Relaxed structures from a DFT study of interstitial H in amorphous In-Si oxide (In:Si = 5:1)

They can include metastable forms and reference structures, such as a clean host or a free molecule. Learned potentials proposed many of the starting structures, and made any amorphous part.

A periodic cell (HIn50O95Si10, charge -1), relaxed in HSE06:
156
Lattice="12.6622 0 0 0 12.6622 0 0 0 12.6622" pbc="T T T"
Si 11.64 6.549 0.024
O 2.99 7.359 0.002
O 0.43 2.868 0.115
O 7.954 6.151 0.064
O 8.846 8.568 0.134
O 8.067 2.219 0.224
O 0.078 5.395 0.184
O 1.745 9.851 0.199
Si 11.475 2.623 0.25
O 1.179 0.129 0.434
O 11.111 1.046 0.371
O 4.952 11.944 0.36
O 11.61 10.655 0.534
O 5.676 9.116 0.649
In 3.79 10.164 0.576
O 9.048 11.877 0.619
O 5.671 2.47 0.839
In 3.962 3.879 0.932
O 5.576 5.306 0.924
In 7.006 11.241 0.941
O 3.059 1.966 1.065
O 2.385 5.199 1.406
O 10.854 6.802 1.422
Si 7.143 2.089 1.536
Si 2.684 6.802 1.502
In 0.227 9.088 1.478
O 11.167 3.411 1.65
In 8.757 7.214 1.735
In 10.812 12.24 1.783
In 0.543 4.314 1.935
O 6.85 0.54 1.957
In 4.631 0.725 1.962
In 1.458 0.976 2.297
O 1.427 7.499 2.255
O 7.6 3.267 2.555
O 3.885 7.015 2.626
In 5.575 8.442 2.594
O 3.937 9.846 2.624
O 7.074 10.085 2.637
In 6.275 4.901 2.892
O 7.021 6.88 2.927
O 3.024 12.459 2.943
O 12.357 0.147 3.046
O 4.377 4.238 2.967
O 9.445 1.368 3.1
In 9.743 3.424 3.244
O 1.446 2.888 3.293
O 11.958 8.955 3.273
O 9.533 5.454 3.397
O 9.613 11.546 3.377
In 11.313 6.843 3.574
O 0.004 5.338 3.655
O 9.429 7.947 3.719
O 5.068 1.734 3.768
Si 9.054 0.238 4.162
In 10.227 9.757 4.255
In 3.316 10.858 4.291
In 3.561 3.116 4.424
In 2.77 6.892 4.441
In 6.861 10.658 4.542
O 7.55 0.007 4.708
O 5.603 8.895 4.682
O 7.081 4.815 4.811
O 10.999 3.105 4.948
In 8.382 6.454 4.917
In 0.429 3.793 5.02
In 12.002 0.171 5.06
O 2.352 8.886 5.075
O 2.419 4.896 5.177
O 11.673 10.812 5.354
O 5.077 11.463 5.412
O 9.969 0.351 5.532
In 5.698 0.993 5.545
O 0.765 1.53 5.633
O 11.751 7.744 5.631
O 8.579 10.075 5.564
O 1.891 11.815 5.575
O 4.547 6.733 5.699
In 0.46 9.432 5.67
O 3.374 1.49 5.821
Si 5.545 7.972 5.999
O 4.912 3.849 6.067
Si 6.53 4.066 6.149
Si 2.055 0.657 6.201
O 7.181 2.57 6.236
O 7.112 7.566 6.303
O 9.921 6.007 6.352
Si 10.829 7.216 6.896
In 9.269 11.428 6.908
In 10.622 3.251 6.95
O 12.592 4.167 7.009
In 3.655 5.234 7.056
O 6.986 5.045 7.306
O 5.017 8.831 7.275
O 2.222 6.776 7.353
O 9.926 8.466 7.444
O 6.001 0.426 7.505
In 5.294 11.119 7.568
O 0.86 9.606 7.711
O 1.824 0.635 7.822
O 11.654 1.651 7.918
In 7.936 8.558 7.939
In 2.866 8.691 7.882
O 7.395 10.557 8.048
O 10.938 11.035 8.048
In 7.529 1.883 8.238
O 2.438 3.879 8.187
O 11.809 7.037 8.199
O 3.384 10.712 8.227
O 8.873 0.257 8.262
In 0.734 5.668 8.38
In 0.783 2.494 8.474
O 9.306 3.225 8.496
In 11.635 9.27 8.915
O 4.603 5.37 9.043
In 1.592 11.49 8.967
In 10.944 0.141 9.108
O 6.009 2.988 9.228
In 6.748 5.035 9.294
In 3.856 3.261 9.653
O 12.337 4.213 9.651
O 8.684 5.641 9.788
O 7.4 8.054 9.818
In 7.658 11.813 9.792
O 3.159 8.229 9.922
In 10.266 4.365 10.1
O 0.079 12.506 10.088
O 1.805 2.519 10.325
O 1.517 6.196 10.348
O 0.54 9.829 10.293
O 10.187 9.005 10.369
O 7.715 1.174 10.453
H 3.887 9.288 10.523
In 4.728 12.032 10.578
In 3.718 6.333 10.722
O 9.781 12.004 10.663
O 2.64 12.028 10.794
O 4.375 1.607 10.955
In 9.054 7.314 11.006
O 4.478 9.883 11.119
In 1.095 4.33 11.287
O 6.559 4.397 11.336
In 1.497 8.235 11.261
In 6.305 2.343 11.383
O 10.716 6.114 11.449
O 5.683 6.786 11.425
In 6.307 8.853 11.387
O 3.371 4.367 11.531
O 7.449 10.63 11.537
O 10.548 2.936 11.601
In 2.382 1.22 11.823
In 0.503 11.355 11.826
In 9.296 0.935 11.921
In 9.749 10.271 11.993
Si 6.482 5.672 12.324
O 12.415 7.953 12.404

A periodic cell (In50O95Si10), relaxed in r2SCAN:
155
Lattice="12.6622 0 0 0 12.6622 0 0 0 12.6622" pbc="T T T"
O 3.076 7.308 0.037
O 8.084 2.217 0.101
Si 11.441 2.606 0.148
O 0.08 5.371 0.128
O 7.977 6.213 0.077
O 11.025 1.015 0.251
O 9.049 8.629 0.274
O 6.093 9.268 0.437
O 8.84 11.757 0.403
O 5.021 12.067 0.444
O 1.575 10.03 0.494
O 1.085 0.212 0.575
O 11.572 10.739 0.659
O 5.712 2.495 0.811
In 3.998 3.893 0.935
O 5.608 5.344 0.899
In 3.466 10.687 1.047
O 3.066 1.976 1.118
In 6.972 11.15 1.076
O 2.411 5.187 1.436
O 11.102 6.996 1.436
Si 7.217 2.117 1.459
Si 2.75 6.786 1.543
In 0.129 8.976 1.517
O 11.206 3.34 1.599
In 8.907 7.181 1.774
In 10.836 12.4 1.85
O 6.939 0.593 1.95
In 0.556 4.288 1.885
In 4.712 0.845 2.002
O 1.515 7.488 2.348
In 5.7 8.426 2.426
In 1.49 0.936 2.458
O 7.685 3.313 2.454
O 3.996 6.989 2.624
O 4.098 9.763 2.72
O 7.13 10.002 2.745
O 3.075 12.215 2.737
In 6.337 4.922 2.878
O 7.117 6.877 2.94
O 9.432 1.357 3.047
O 4.472 4.17 2.964
O 12.3 0.32 3.199
In 9.796 3.417 3.217
O 9.507 11.56 3.222
O 1.518 2.901 3.283
O 9.615 5.461 3.352
O 12.096 9.037 3.427
O 12.643 5.263 3.627
In 11.429 6.877 3.672
O 9.553 7.933 3.741
O 5.017 1.648 3.861
Si 8.91 0.212 4.075
In 10.277 9.846 4.137
In 2.818 6.971 4.447
In 3.411 10.742 4.41
In 3.615 3.125 4.474
O 7.395 12.624 4.571
O 5.623 8.812 4.685
In 6.855 10.557 4.666
O 7.196 4.739 4.801
In 8.43 6.462 4.918
O 11.05 2.94 4.958
In 0.525 3.8 5.015
O 2.352 8.941 5.124
In 11.773 0.628 5.213
O 2.463 4.917 5.158
O 8.679 10.029 5.445
O 11.575 11.016 5.416
O 9.745 0.332 5.483
O 0.917 1.59 5.597
O 5.089 11.385 5.567
O 1.973 11.786 5.577
In 5.669 0.881 5.668
O 4.586 6.697 5.721
O 11.84 7.746 5.701
In 0.441 9.636 5.687
O 3.467 1.438 5.944
Si 5.591 7.931 6.026
O 4.967 3.841 6.057
Si 6.591 4.001 6.134
Si 2.105 0.621 6.223
O 7.171 2.468 6.245
O 10.04 5.907 6.357
O 7.155 7.512 6.363
In 9.516 11.244 6.832
In 10.575 3.474 6.949
Si 10.873 7.2 6.92
O 12.587 4.233 6.962
In 3.679 5.227 7.043
O 7.094 4.947 7.306
O 2.274 6.81 7.347
O 5.061 8.793 7.317
O 9.896 8.406 7.414
O 11.621 1.61 7.619
O 6.063 0.308 7.666
O 1.748 0.592 7.827
O 0.918 9.611 7.756
O 7.579 10.453 7.843
In 5.37 10.984 7.757
In 2.933 8.693 7.995
O 2.441 3.8 8.063
In 7.96 8.405 8.103
O 11.08 10.958 8.14
O 8.984 0.202 8.166
In 7.577 1.804 8.248
In 0.777 5.694 8.345
O 11.814 7.04 8.264
In 0.724 2.501 8.368
O 3.416 10.73 8.444
O 9.307 3.256 8.561
In 10.948 0.173 9.023
O 4.614 5.232 9.009
In 11.767 9.18 9.022
In 1.52 11.504 9.002
O 6.029 2.913 9.243
In 6.749 4.97 9.289
In 3.829 3.134 9.567
O 12.268 4.226 9.57
In 7.862 11.633 9.571
O 8.628 5.884 9.7
O 3.59 8.143 9.962
O 5.926 10.942 10.036
In 10.221 4.537 10.125
O 7.369 8.499 10.058
O 1.775 2.535 10.226
O 12.621 12.618 10.151
O 1.616 6.137 10.252
O 7.583 0.928 10.408
O 10.225 8.993 10.385
O 0.681 9.916 10.369
O 9.739 11.849 10.589
In 3.7 6.173 10.707
O 4.356 1.468 10.94
O 2.366 12.207 10.887
In 4.398 11.961 10.966
In 8.917 7.443 11.136
In 5.524 8.899 11.103
In 1.049 4.353 11.189
In 6.283 2.292 11.34
O 6.698 4.362 11.347
O 5.705 6.713 11.314
In 2.041 8.693 11.443
O 10.516 2.991 11.532
O 3.405 4.216 11.53
O 10.685 6.232 11.491
O 3.804 10.021 11.725
In 9.21 0.828 11.817
In 2.186 1.407 11.914
In 0.441 11.466 11.907
In 9.965 10.228 12.051
Si 6.525 5.678 12.291
O -0.001 7.977 12.301
O 0.412 2.827 12.644
Si 11.769 6.648 12.619
